Relaxed structures: P63/mmc Hf(0001) on P4/nmm WO3(001)

10 cells of Hf(0001) on 3 of WO3(001), with [1-100] along [100]; the film is strained by +0.0% and −3.8% in the plane and +0.7% along its normal. The learned potential PET-MAD placed the film on the substrate, for up to three pairs of terminations. DFT then relaxed up to 6 Å on each side of the interface, with the rest of the substrate held and the rest of the film rigid, and the same atoms of each slab alone.

The strained slab of P63/mmc Hf(0001) alone (Hf50), relaxed in r2SCAN+rVV10:
50
Lattice="5.3025 0 0 0 15.9074 0 0 0 23.04" pbc="T T F"
Hf 1.18 0.005 6.526
Hf 3.83 1.596 6.526
Hf 1.179 3.186 6.526
Hf 3.83 4.777 6.526
Hf 1.179 6.368 6.526
Hf 3.83 7.958 6.526
Hf 1.179 9.549 6.526
Hf 3.83 11.14 6.526
Hf 1.179 12.731 6.526
Hf 3.83 14.321 6.526
Hf 4.659 0.004 8.913
Hf 2.007 1.595 8.915
Hf 4.659 3.186 8.915
Hf 2.007 4.777 8.914
Hf 4.659 6.367 8.915
Hf 2.007 7.958 8.915
Hf 4.659 9.549 8.915
Hf 2.007 11.14 8.914
Hf 4.659 12.73 8.915
Hf 2.007 14.321 8.915
Hf 1.21 0.007 11.52
Hf 3.862 1.597 11.52
Hf 1.21 3.188 11.52
Hf 3.862 4.779 11.52
Hf 1.21 6.37 11.52
Hf 3.862 7.96 11.52
Hf 1.21 9.551 11.52
Hf 3.862 11.142 11.52
Hf 1.21 12.732 11.52
Hf 3.862 14.323 11.52
Hf 4.687 0 14.092
Hf 2.036 1.591 14.092
Hf 4.687 3.182 14.092
Hf 2.036 4.772 14.092
Hf 4.687 6.363 14.092
Hf 2.036 7.954 14.092
Hf 4.687 9.545 14.092
Hf 2.036 11.135 14.092
Hf 4.687 12.726 14.092
Hf 2.036 14.317 14.092
Hf 1.212 0.001 16.537
Hf 3.864 1.592 16.537
Hf 1.212 3.182 16.537
Hf 3.864 4.773 16.537
Hf 1.212 6.364 16.537
Hf 3.864 7.955 16.537
Hf 1.212 9.545 16.537
Hf 3.864 11.136 16.537
Hf 1.212 12.727 16.537
Hf 3.864 14.318 16.537
